Relaxed structures from a DFT study of Bi on Sb's site at the intrinsic stacking fault on (111) in GaSb (F-43m)

They can include metastable forms and reference structures, such as a clean host or a free molecule. Learned potentials proposed many of the starting structures, and made any amorphous part.

A guest at one site (BiGa96Sb95), relaxed in r2SCAN:
192
Lattice="13.009 -7.5107 0 0 15.0215 0 0 0 28.3559" pbc="T T T"
Sb 6.502 -3.754 2.635
Sb 10.841 -3.756 2.636
Sb 0 0 2.638
Sb 4.337 0 2.636
Sb 8.673 0 2.638
Sb 2.169 3.755 2.636
Sb 6.507 3.756 2.635
Sb 10.841 3.755 2.636
Sb 0 7.508 2.635
Sb 4.337 7.51 2.638
Sb 8.673 7.511 2.636
Sb 2.168 11.266 2.636
Ga 8.671 -5.006 3.515
Ga 2.169 -1.252 3.521
Ga 6.505 -1.251 3.521
Ga 10.842 -1.253 3.521
Ga 0.001 2.504 3.521
Ga 4.34 2.505 3.515
Ga 8.674 2.504 3.521
Ga 2.169 6.258 3.521
Ga 6.506 6.259 3.521
Ga 10.841 6.259 3.521
Ga 0.001 10.011 3.515
Ga 4.336 10.014 3.521
Sb 8.667 -5.004 6.169
Sb 2.168 -1.252 6.175
Sb 6.504 -1.251 6.177
Sb 10.841 -1.253 6.177
Sb 0 2.503 6.175
Sb 4.342 2.506 6.169
Sb 8.674 2.504 6.177
Sb 2.168 6.257 6.177
Sb 6.505 6.259 6.177
Sb 10.841 6.259 6.175
Sb 0 10.008 6.169
Sb 4.335 10.014 6.177
Ga 10.834 -6.255 7.049
Ga 2.176 1.256 7.05
Ga 0.001 12.51 7.049
Ga 4.336 -2.503 7.061
Ga 8.672 -2.503 7.06
Ga 6.506 1.253 7.06
Ga 10.842 1.251 7.06
Ga 0.001 5.006 7.061
Ga 4.338 5.007 7.06
Ga 8.674 5.007 7.061
Ga 2.168 8.761 7.06
Ga 6.504 8.763 7.06
Sb 10.831 -6.254 9.7
Sb 4.336 -2.504 9.716
Sb 8.671 -2.504 9.714
Sb 2.177 1.256 9.7
Sb 6.505 1.253 9.714
Sb 10.841 1.25 9.713
Sb 0 5.007 9.716
Sb 4.337 5.007 9.714
Sb 8.673 5.007 9.716
Sb 2.167 8.761 9.714
Sb 6.504 8.763 9.714
Sb 0 12.507 9.7
Ga 0 0 10.537
Ga 6.504 -3.755 10.605
Ga 10.84 -3.754 10.603
Ga 4.338 0 10.603
Ga 8.673 0 10.601
Ga 2.17 3.756 10.603
Ga 6.505 3.756 10.605
Ga 10.841 3.754 10.603
Ga 0 7.51 10.605
Ga 4.337 7.511 10.601
Ga 8.671 7.511 10.603
Ga 2.169 11.265 10.603
Sb 6.502 -3.755 13.275
Sb 10.831 -3.742 13.274
Sb 4.352 0 13.274
Sb 8.672 -0.001 13.271
Sb 10.833 3.74 13.274
Sb 2.176 3.768 13.274
Sb 6.506 3.755 13.275
Sb -0.001 7.508 13.276
Sb 4.336 7.51 13.271
Sb 8.655 7.511 13.274
Bi 13.008 7.51 13.268
Sb 2.175 11.251 13.274
Ga 8.664 -2.497 14.167
Ga 13.008 -2.506 14.169
Ga 10.836 1.241 14.167
Ga 2.215 1.279 14.185
Ga 6.513 1.253 14.167
Ga 13.007 4.95 14.186
Ga 4.342 5.013 14.167
Ga 8.672 5.007 14.169
Ga 2.17 8.752 14.167
Ga 6.493 8.764 14.167
Ga 10.79 8.79 14.186
Ga 4.334 12.518 14.169
Sb 10.833 -6.254 16.849
Sb 4.336 -2.503 16.839
Sb 8.672 -2.502 16.836
Sb 10.841 1.25 16.836
Sb 2.178 1.257 16.849
Sb 6.507 1.253 16.836
Sb 0.001 5.005 16.838
Sb 4.339 5.008 16.836
Sb 8.676 5.008 16.838
Sb 2.169 8.761 16.836
Sb 6.504 8.763 16.836
Sb 0.001 12.508 16.849
Ga 6.505 -3.755 17.725
Ga 10.84 -3.751 17.731
Ga 0.002 0.001 17.715
Ga 4.343 0 17.731
Ga 8.674 0 17.726
Ga 2.172 3.76 17.731
Ga 6.507 3.756 17.725
Ga 10.84 3.751 17.731
Ga 0.002 7.51 17.725
Ga 4.338 7.511 17.726
Ga 8.669 7.511 17.731
Ga 2.172 11.262 17.731
Sb 6.505 -3.756 20.378
Sb 10.841 -3.753 20.382
Sb 0.001 -0.001 20.371
Sb 4.339 -0.001 20.382
Sb 8.673 -0.001 20.378
Sb 2.169 3.758 20.382
Sb 6.505 3.755 20.378
Sb 10.839 3.753 20.382
Sb 0 7.51 20.378
Sb 4.337 7.51 20.378
Sb 8.671 7.509 20.382
Sb 2.171 11.264 20.382
Ga 8.673 -5.007 21.262
Ga 2.168 -1.252 21.259
Ga 6.507 -1.253 21.264
Ga 10.842 -1.25 21.264
Ga 0.001 2.502 21.259
Ga 4.338 2.504 21.262
Ga 8.672 2.502 21.264
Ga 2.169 6.261 21.264
Ga 6.504 6.258 21.264
Ga 10.843 6.259 21.259
Ga 0.001 10.014 21.262
Ga 4.339 10.013 21.264
Sb 8.673 -5.007 23.917
Sb 2.168 -1.252 23.915
Sb 6.506 -1.253 23.918
Sb 10.841 -1.251 23.918
Sb 0.001 2.502 23.915
Sb 4.337 2.503 23.917
Sb 8.673 2.503 23.918
Sb 2.169 6.259 23.918
Sb 6.504 6.258 23.918
Sb 10.842 6.259 23.914
Sb 0.001 10.014 23.917
Sb 4.338 10.013 23.918
Ga 10.842 -6.259 24.8
Ga 4.337 -2.503 24.798
Ga 8.674 -2.504 24.801
Ga 2.169 1.252 24.8
Ga 6.505 1.251 24.801
Ga 10.842 1.252 24.801
Ga 0.001 5.006 24.798
Ga 4.337 5.007 24.801
Ga 8.675 5.007 24.798
Ga 2.169 8.763 24.801
Ga 6.506 8.762 24.801
Ga 0.001 12.518 24.8
Sb 10.842 -6.259 27.454
Sb 4.336 -2.503 27.453
Sb 8.673 -2.504 27.455
Sb 2.169 1.251 27.454
Sb 6.505 1.251 27.455
Sb 10.841 1.251 27.455
Sb 0.001 5.006 27.453
Sb 4.337 5.007 27.455
Sb 8.674 5.007 27.453
Sb 2.169 8.762 27.455
Sb 6.505 8.762 27.455
Sb 0.001 12.518 27.454
Ga 6.504 -3.755 28.336
Ga 10.842 -3.756 28.338
Ga 0.001 0 28.339
Ga 4.337 0 28.338
Ga 8.674 0 28.339
Ga 2.169 3.755 28.338
Ga 6.507 3.756 28.336
Ga 10.842 3.755 28.338
Ga 0.001 7.509 28.336
Ga 4.337 7.511 28.339
Ga 8.674 7.511 28.338
Ga 2.169 11.266 28.338

A guest at one site (BiGa96Sb95), relaxed in r2SCAN:
192
Lattice="13.009 -7.5107 0 0 15.0215 0 0 0 28.3559" pbc="T T T"
Sb 6.504 -3.755 2.637
Sb 10.841 -3.756 2.639
Sb 0 0 2.638
Sb 4.336 0 2.638
Sb 8.672 0 2.637
Sb 2.168 3.755 2.638
Sb 6.504 3.755 2.639
Sb 10.841 3.756 2.637
Sb 0 7.51 2.637
Sb 4.337 7.51 2.637
Sb 8.673 7.511 2.637
Sb 2.168 11.267 2.639
Ga 8.672 -5.007 3.521
Ga 2.169 -1.251 3.523
Ga 6.505 -1.252 3.521
Ga 10.841 -1.251 3.521
Ga 0.001 2.504 3.523
Ga 4.336 2.503 3.523
Ga 8.674 2.504 3.521
Ga 2.169 6.259 3.521
Ga 6.506 6.26 3.521
Ga 10.841 6.259 3.521
Ga 0 10.014 3.521
Ga 4.337 10.014 3.521
Sb 8.671 -5.007 6.175
Sb 2.168 -1.251 6.177
Sb 6.505 -1.252 6.176
Sb 10.84 -1.251 6.175
Sb 0.001 2.503 6.177
Sb 4.336 2.503 6.177
Sb 8.674 2.504 6.175
Sb 2.168 6.259 6.176
Sb 6.506 6.259 6.175
Sb 10.841 6.259 6.176
Sb 0 10.013 6.175
Sb 4.336 10.013 6.175
Ga 10.84 -6.258 7.057
Ga 4.337 -2.505 7.057
Ga 8.673 -2.503 7.06
Ga 2.169 1.252 7.064
Ga 6.507 1.253 7.057
Ga 10.841 1.252 7.06
Ga -0.001 5.008 7.057
Ga 4.338 5.008 7.057
Ga 8.673 5.007 7.06
Ga 2.169 8.762 7.06
Ga 6.505 8.763 7.06
Ga 0.001 12.516 7.057
Sb 10.838 -6.258 9.71
Sb 8.673 -2.504 9.714
Sb 13.006 -2.502 9.71
Sb 2.168 1.252 9.716
Sb 6.508 1.253 9.71
Sb 10.841 1.252 9.714
Sb 4.339 5.009 9.71
Sb 8.672 5.007 9.714
Sb 2.168 8.762 9.714
Sb 6.504 8.762 9.714
Sb -0.001 12.514 9.71
Sb 4.337 12.514 9.71
Ga 6.506 -3.756 10.602
Ga 10.842 -3.756 10.602
Ga 4.343 -0.004 10.592
Ga 8.674 0 10.602
Ga 2.168 3.763 10.592
Ga 6.504 3.755 10.603
Ga 10.84 3.755 10.602
Ga 0 7.512 10.602
Ga 4.337 7.512 10.602
Ga 8.672 7.51 10.602
Ga 13.004 7.507 10.592
Ga 2.168 11.266 10.602
Sb 6.505 -3.757 13.272
Sb 10.841 -3.756 13.273
Sb 4.344 -0.005 13.259
Sb 8.673 -0.001 13.272
Sb 2.168 3.764 13.259
Sb 6.503 3.754 13.273
Sb 10.839 3.754 13.272
Sb -0.001 7.511 13.272
Sb 4.336 7.511 13.272
Sb 8.672 7.51 13.272
Sb 13 7.505 13.259
Sb 2.168 11.266 13.273
Ga 2.167 1.251 14.106
Ga 4.336 -2.505 14.165
Ga 8.672 -2.505 14.165
Ga 6.504 1.25 14.165
Ga 10.839 1.251 14.165
Ga -0.001 5.007 14.165
Ga 4.335 5.007 14.165
Ga 8.671 5.006 14.166
Ga 13.007 5.006 14.165
Ga 2.167 8.762 14.166
Ga 6.503 8.761 14.165
Ga 10.839 8.761 14.165
Sb 8.675 -2.504 16.835
Sb 13.003 -2.489 16.834
Bi 2.168 1.252 16.835
Sb 6.521 1.251 16.834
Sb 10.841 1.252 16.834
Sb 4.344 5.022 16.834
Sb 8.672 5.006 16.835
Sb 13.001 4.994 16.834
Sb 2.169 8.765 16.835
Sb 6.505 8.763 16.833
Sb 10.826 8.762 16.834
Sb 4.346 12.505 16.835
Ga 6.513 -3.762 17.724
Ga 10.843 -3.755 17.724
Ga 4.387 -0.028 17.744
Ga 8.683 -0.002 17.724
Ga 10.835 3.749 17.724
Ga 2.17 3.814 17.744
Ga 6.505 3.756 17.724
Ga -0.001 7.521 17.724
Ga 4.34 7.521 17.724
Ga 8.665 7.509 17.724
Ga 12.96 7.482 17.744
Ga 2.17 11.267 17.724
Sb 6.506 -3.756 20.377
Sb 10.84 -3.755 20.377
Sb 4.345 -0.005 20.391
Sb 8.673 -0.001 20.378
Sb 2.168 3.765 20.391
Sb 6.505 3.756 20.377
Sb 10.839 3.755 20.378
Sb 0.001 7.512 20.378
Sb 4.336 7.512 20.378
Sb 8.672 7.51 20.377
Sb 13.001 7.506 20.391
Sb 2.168 11.265 20.377
Ga 8.673 -5.008 21.261
Ga 13.008 -5.006 21.261
Ga 6.511 -1.255 21.272
Ga 10.842 -1.251 21.261
Ga 4.338 2.504 21.261
Ga 8.673 2.502 21.261
Ga 2.169 6.266 21.272
Ga 6.504 6.26 21.261
Ga 10.835 6.255 21.272
Ga -0.001 10.015 21.261
Ga 4.338 10.015 21.261
Ga 2.169 13.768 21.26
Sb 8.673 -5.008 23.916
Sb 2.168 -1.252 23.916
Sb 6.508 -1.254 23.924
Sb 10.842 -1.252 23.916
Sb 0 2.504 23.916
Sb 4.337 2.504 23.917
Sb 8.672 2.503 23.916
Sb 2.168 6.264 23.924
Sb 6.504 6.259 23.916
Sb 10.837 6.257 23.924
Sb 0 10.015 23.916
Sb 4.337 10.015 23.916
Ga 10.841 -6.259 24.801
Ga 4.337 -2.503 24.801
Ga 8.677 -2.505 24.804
Ga 2.169 1.252 24.8
Ga 6.505 1.252 24.801
Ga 10.841 1.252 24.8
Ga 0.001 5.008 24.801
Ga 4.337 5.008 24.801
Ga 8.669 5.005 24.805
Ga 2.169 8.767 24.804
Ga 6.505 8.763 24.8
Ga 0 12.518 24.801
Sb 10.841 -6.259 27.456
Sb 4.336 -2.503 27.456
Sb 8.674 -2.504 27.458
Sb 2.168 1.252 27.455
Sb 6.504 1.252 27.456
Sb 10.841 1.252 27.454
Sb 0 5.007 27.456
Sb 4.337 5.007 27.456
Sb 8.671 5.006 27.458
Sb 2.168 8.765 27.458
Sb 6.505 8.763 27.454
Sb 0 12.518 27.456
Ga 6.505 -3.755 28.338
Ga 10.842 -3.756 28.341
Ga 0.001 0 28.339
Ga 4.337 0 28.339
Ga 8.673 0 28.338
Ga 2.169 3.756 28.339
Ga 6.504 3.755 28.342
Ga 10.841 3.756 28.338
Ga 0 7.511 28.338
Ga 4.337 7.511 28.338
Ga 8.673 7.511 28.338
Ga 2.169 11.268 28.341

A guest at one site (BiGa96Sb95), relaxed in r2SCAN:
192
Lattice="13.009 -7.5107 0 0 15.0215 0 0 0 28.3559" pbc="T T T"
Sb 6.504 -3.755 2.637
Sb 10.836 -3.752 2.629
Sb 0 0 2.636
Sb 4.337 0 2.636
Sb 8.672 0.001 2.637
Sb 2.168 3.755 2.636
Sb 6.51 3.758 2.629
Sb 10.842 3.756 2.637
Sb 0 7.51 2.637
Sb 4.337 7.51 2.637
Sb 8.673 7.511 2.637
Sb 2.168 11.26 2.629
Ga 8.673 -5.006 3.52
Ga 13.003 -5.003 3.51
Ga 6.505 -1.251 3.521
Ga 10.84 -1.251 3.52
Ga 4.344 2.508 3.511
Ga 8.674 2.505 3.52
Ga 2.169 6.259 3.521
Ga 6.506 6.259 3.52
Ga 10.842 6.259 3.521
Ga 0.001 10.014 3.52
Ga 4.337 10.014 3.52
Ga 2.169 13.762 3.51
Sb 8.672 -5.007 6.176
Sb 12.999 -5.002 6.163
Sb 6.506 -1.253 6.177
Sb 10.841 -1.252 6.176
Sb 4.346 2.509 6.163
Sb 8.673 2.504 6.176
Sb 2.168 6.261 6.177
Sb 6.505 6.259 6.176
Sb 10.839 6.258 6.177
Sb 0 10.014 6.176
Sb 4.336 10.014 6.176
Sb 2.168 13.759 6.162
Ga 2.168 1.252 6.997
Ga 4.339 -2.503 7.061
Ga 8.675 -2.504 7.063
Ga 6.506 1.251 7.061
Ga 10.841 1.252 7.059
Ga 0.002 5.009 7.061
Ga 4.336 5.009 7.061
Ga 8.672 5.007 7.063
Ga 2.168 8.764 7.063
Ga 6.505 8.763 7.059
Ga 10.84 8.761 7.061
Ga -0.001 12.518 7.061
Sb 8.674 -2.505 9.717
Sb 13 -2.49 9.716
Bi 2.168 1.252 9.712
Sb 6.52 1.252 9.716
Sb 10.841 1.251 9.713
Sb 4.344 5.021 9.716
Sb 8.671 5.006 9.717
Sb 13.001 4.993 9.715
Sb 2.168 8.764 9.717
Sb 6.504 8.763 9.713
Sb 10.824 8.763 9.716
Sb 4.343 12.504 9.715
Ga 10.841 -3.756 10.608
Ga 4.385 -0.028 10.624
Ga 8.682 -0.002 10.605
Ga 13.006 0.009 10.605
Ga 10.835 3.748 10.604
Ga 2.168 3.812 10.624
Ga 6.504 3.755 10.608
Ga 4.34 7.52 10.605
Ga 8.663 7.509 10.605
Ga 12.961 7.483 10.624
Ga 2.168 11.267 10.608
Ga 6.511 11.259 10.604
Sb 6.505 -3.757 13.275
Sb 10.841 -3.756 13.278
Sb 4.344 -0.005 13.288
Sb 8.673 -0.001 13.275
Sb 2.167 3.765 13.288
Sb 6.502 3.754 13.278
Sb 10.839 3.754 13.275
Sb -0.001 7.512 13.275
Sb 4.336 7.512 13.275
Sb 8.67 7.51 13.275
Sb 12.999 7.505 13.288
Sb 2.167 11.267 13.278
Ga 8.672 -2.505 14.168
Ga 13.005 -2.5 14.175
Ga 2.166 1.251 14.158
Ga 6.508 1.251 14.175
Ga 10.839 1.251 14.169
Ga 4.338 5.011 14.175
Ga 8.671 5.006 14.168
Ga 13.005 5.002 14.175
Ga 2.167 8.762 14.168
Ga 6.503 8.762 14.169
Ga 10.834 8.762 14.175
Ga 4.337 12.513 14.175
Sb 10.839 -6.257 16.842
Sb 8.673 -2.503 16.837
Sb 13.007 -2.502 16.842
Sb 2.169 1.252 16.83
Sb 6.507 1.253 16.842
Sb 10.842 1.252 16.837
Sb 4.339 5.009 16.842
Sb 8.674 5.008 16.837
Sb 2.169 8.762 16.837
Sb 6.505 8.763 16.837
Sb 0 12.516 16.842
Sb 4.337 12.516 16.842
Ga 6.507 -3.756 17.727
Ga 10.84 -3.754 17.728
Ga 0.002 0.001 17.722
Ga 4.337 0.001 17.722
Ga 8.675 0 17.727
Ga 2.169 3.755 17.723
Ga 6.508 3.757 17.728
Ga 10.841 3.755 17.727
Ga 0.001 7.513 17.727
Ga 4.338 7.513 17.727
Ga 8.672 7.511 17.727
Ga 2.169 11.265 17.728
Sb 6.505 -3.756 20.378
Sb 10.841 -3.755 20.38
Sb 0.001 0.001 20.375
Sb 4.336 0.001 20.375
Sb 8.673 0 20.378
Sb 2.168 3.755 20.375
Sb 6.505 3.756 20.38
Sb 10.84 3.755 20.378
Sb 0 7.511 20.378
Sb 4.337 7.511 20.378
Sb 8.672 7.511 20.378
Sb 2.168 11.266 20.38
Ga 8.673 -5.007 21.262
Ga 2.169 -1.251 21.26
Ga 6.504 -1.251 21.259
Ga 10.842 -1.251 21.262
Ga 0.001 2.504 21.26
Ga 4.337 2.504 21.26
Ga 8.673 2.503 21.262
Ga 2.169 6.258 21.259
Ga 6.505 6.26 21.262
Ga 10.842 6.26 21.259
Ga 0 10.015 21.262
Ga 4.337 10.015 21.262
Sb 8.673 -5.007 23.916
Sb 2.168 -1.251 23.915
Sb 6.504 -1.251 23.913
Sb 10.841 -1.251 23.916
Sb 0.001 2.504 23.915
Sb 4.336 2.504 23.915
Sb 8.673 2.504 23.916
Sb 2.168 6.258 23.913
Sb 6.505 6.259 23.916
Sb 10.842 6.26 23.913
Sb 0 10.014 23.916
Sb 4.337 10.014 23.916
Ga 10.842 -6.259 24.799
Ga 4.337 -2.503 24.799
Ga 8.672 -2.502 24.797
Ga 2.169 1.252 24.8
Ga 6.505 1.252 24.799
Ga 10.842 1.252 24.8
Ga 0.001 5.007 24.799
Ga 4.337 5.007 24.799
Ga 8.675 5.008 24.797
Ga 2.169 8.761 24.797
Ga 6.505 8.763 24.8
Ga 0.001 12.519 24.799
Sb 10.841 -6.259 27.453
Sb 4.337 -2.503 27.453
Sb 8.671 -2.502 27.451
Sb 2.169 1.252 27.455
Sb 6.505 1.252 27.453
Sb 10.841 1.252 27.455
Sb 0 5.007 27.453
Sb 4.337 5.007 27.453
Sb 8.675 5.009 27.451
Sb 2.169 8.76 27.451
Sb 6.505 8.763 27.455
Sb 0 12.518 27.453
Ga 6.505 -3.755 28.338
Ga 10.839 -3.754 28.332
Ga 0 0 28.337
Ga 4.338 0 28.337
Ga 8.673 0.001 28.338
Ga 2.169 3.756 28.337
Ga 6.508 3.757 28.332
Ga 10.842 3.756 28.338
Ga 0.001 7.511 28.338
Ga 4.337 7.511 28.338
Ga 8.674 7.511 28.338
Ga 2.169 11.264 28.332

A guest at one site (BiGa96Sb95), relaxed in r2SCAN:
192
Lattice="13.009 -7.5107 0 0 15.0215 0 0 0 28.3559" pbc="T T T"
Sb 6.506 -3.756 2.638
Sb 10.833 -3.741 2.638
Bi 0 0.001 2.638
Sb 4.352 0.001 2.638
Sb 8.672 0.001 2.636
Sb 10.833 3.742 2.637
Sb 2.176 3.77 2.638
Sb 6.503 3.755 2.638
Sb 0 7.513 2.638
Sb 4.336 7.512 2.636
Sb 8.657 7.511 2.638
Sb 2.176 11.253 2.638
Ga 8.673 -5.007 3.525
Ga 2.217 -1.279 3.543
Ga 6.514 -1.253 3.523
Ga 10.839 -1.242 3.523
Ga 4.336 2.504 3.525
Ga 8.666 2.498 3.523
Ga 0 2.562 3.543
Ga 10.792 6.231 3.543
Ga 2.171 6.269 3.523
Ga 6.495 6.258 3.523
Ga 0 10.015 3.525
Ga 4.343 10.009 3.523
Sb 8.671 -5.005 6.179
Sb 2.176 -1.256 6.193
Sb 6.505 -1.252 6.179
Sb 10.841 -1.25 6.179
Sb 0 2.514 6.193
Sb 4.337 2.505 6.179
Sb 8.671 2.504 6.179
Sb 2.167 6.261 6.179
Sb 6.503 6.259 6.179
Sb 10.832 6.255 6.193
Sb -0.001 10.014 6.179
Sb 4.337 10.015 6.179
Ga 10.839 -6.257 7.063
Ga 4.343 -2.506 7.074
Ga 8.674 -2.501 7.063
Ga 2.17 1.254 7.063
Ga 6.505 1.252 7.063
Ga 10.84 1.253 7.063
Ga 0 5.016 7.074
Ga 4.335 5.009 7.063
Ga 8.666 5.005 7.074
Ga 2.17 8.764 7.063
Ga 6.504 8.762 7.063
Ga 0 12.517 7.063
Sb 10.84 -6.258 9.717
Sb 4.34 -2.505 9.725
Sb 8.673 -2.503 9.717
Sb 2.168 1.253 9.717
Sb 6.503 1.252 9.717
Sb 10.84 1.253 9.717
Sb -0.001 5.013 9.724
Sb 4.335 5.008 9.717
Sb 8.668 5.006 9.724
Sb 2.168 8.764 9.717
Sb 6.504 8.763 9.717
Sb -0.001 12.518 9.717
Ga 6.508 -3.756 10.609
Ga 10.841 -3.754 10.606
Ga 0 0.001 10.604
Ga 4.337 0.001 10.606
Ga 8.673 0.001 10.605
Ga 2.168 3.757 10.606
Ga 6.501 3.755 10.609
Ga 10.84 3.756 10.606
Ga 0 7.516 10.609
Ga 4.336 7.512 10.605
Ga 8.672 7.512 10.606
Ga 2.168 11.267 10.606
Sb 6.505 -3.755 13.277
Sb 10.84 -3.755 13.275
Sb -0.001 0.001 13.274
Sb 4.335 0.001 13.275
Sb 8.672 0.001 13.275
Sb 2.168 3.756 13.275
Sb 6.502 3.755 13.277
Sb 10.84 3.756 13.275
Sb -0.001 7.513 13.277
Sb 4.335 7.511 13.274
Sb 8.672 7.512 13.275
Sb 2.167 11.267 13.275
Ga 10.839 -6.259 14.167
Ga 4.335 -2.503 14.166
Ga 8.672 -2.503 14.168
Ga 13.007 -2.504 14.166
Ga 2.166 1.252 14.167
Ga 6.503 1.251 14.168
Ga 10.839 1.252 14.168
Ga 4.334 5.008 14.168
Ga 8.671 5.007 14.166
Ga 13.007 5.008 14.167
Ga 2.167 8.763 14.168
Ga 6.503 8.762 14.168
Sb 10.842 -6.258 16.835
Sb 4.336 -2.502 16.833
Sb 8.674 -2.502 16.836
Sb 2.169 1.253 16.835
Sb 6.505 1.253 16.836
Sb 10.841 1.253 16.836
Sb 0.001 5.007 16.833
Sb 4.337 5.009 16.836
Sb 8.674 5.009 16.833
Sb 2.169 8.764 16.836
Sb 6.505 8.763 16.836
Sb 0.001 12.519 16.835
Ga 6.505 -3.753 17.721
Ga 10.842 -3.754 17.722
Ga 0.001 0.001 17.724
Ga 4.338 0.001 17.722
Ga 8.674 0.001 17.724
Ga 2.169 3.757 17.722
Ga 6.507 3.757 17.721
Ga 10.842 3.757 17.722
Ga 0.001 7.511 17.721
Ga 4.338 7.512 17.724
Ga 8.674 7.512 17.722
Ga 2.17 11.268 17.722
Sb 6.503 -3.754 20.373
Sb 10.841 -3.755 20.374
Sb 0 0 20.376
Sb 4.337 0.001 20.374
Sb 8.673 0 20.376
Sb 2.168 3.756 20.374
Sb 6.507 3.757 20.373
Sb 10.841 3.756 20.374
Sb 0 7.509 20.373
Sb 4.337 7.511 20.376
Sb 8.673 7.511 20.374
Sb 2.168 11.266 20.374
Ga 8.671 -5.005 21.253
Ga 2.169 -1.251 21.258
Ga 6.505 -1.251 21.258
Ga 10.841 -1.252 21.258
Ga 0.001 2.505 21.258
Ga 4.339 2.506 21.253
Ga 8.674 2.504 21.258
Ga 2.169 6.259 21.258
Ga 6.506 6.26 21.258
Ga 10.841 6.259 21.258
Ga 0.001 10.012 21.253
Ga 4.337 10.015 21.258
Sb 8.668 -5.004 23.906
Sb 2.168 -1.251 23.913
Sb 6.504 -1.251 23.914
Sb 10.841 -1.252 23.913
Sb 0 2.504 23.913
Sb 4.342 2.507 23.906
Sb 8.674 2.504 23.914
Sb 2.169 6.259 23.913
Sb 6.505 6.26 23.913
Sb 10.841 6.259 23.913
Sb 0 10.009 23.906
Sb 4.336 10.015 23.914
Ga 10.835 -6.254 24.788
Ga 4.337 -2.503 24.798
Ga 8.673 -2.503 24.797
Ga 2.176 1.256 24.788
Ga 6.506 1.253 24.797
Ga 10.842 1.252 24.797
Ga 0.001 5.007 24.798
Ga 4.338 5.008 24.797
Ga 8.674 5.008 24.798
Ga 2.169 8.762 24.797
Ga 6.504 8.764 24.797
Ga 0.001 12.511 24.788
Sb 10.832 -6.254 27.44
Sb 2.177 1.257 27.44
Sb 0 12.508 27.44
Sb 4.338 -2.504 27.453
Sb 8.673 -2.503 27.452
Sb 6.505 1.252 27.452
Sb 10.841 1.252 27.452
Sb 0 5.009 27.453
Sb 4.336 5.008 27.452
Sb 8.671 5.007 27.453
Sb 2.168 8.763 27.452
Sb 6.505 8.763 27.452
Ga 6.506 -3.755 28.339
Ga 10.842 -3.753 28.337
Ga 0.001 0.001 28.278
Ga 4.338 -0.001 28.337
Ga 8.673 0.001 28.337
Ga 2.168 3.758 28.337
Ga 6.504 3.755 28.339
Ga 10.839 3.756 28.337
Ga 0.001 7.513 28.339
Ga 4.337 7.511 28.337
Ga 8.673 7.51 28.337
Ga 2.17 11.267 28.337
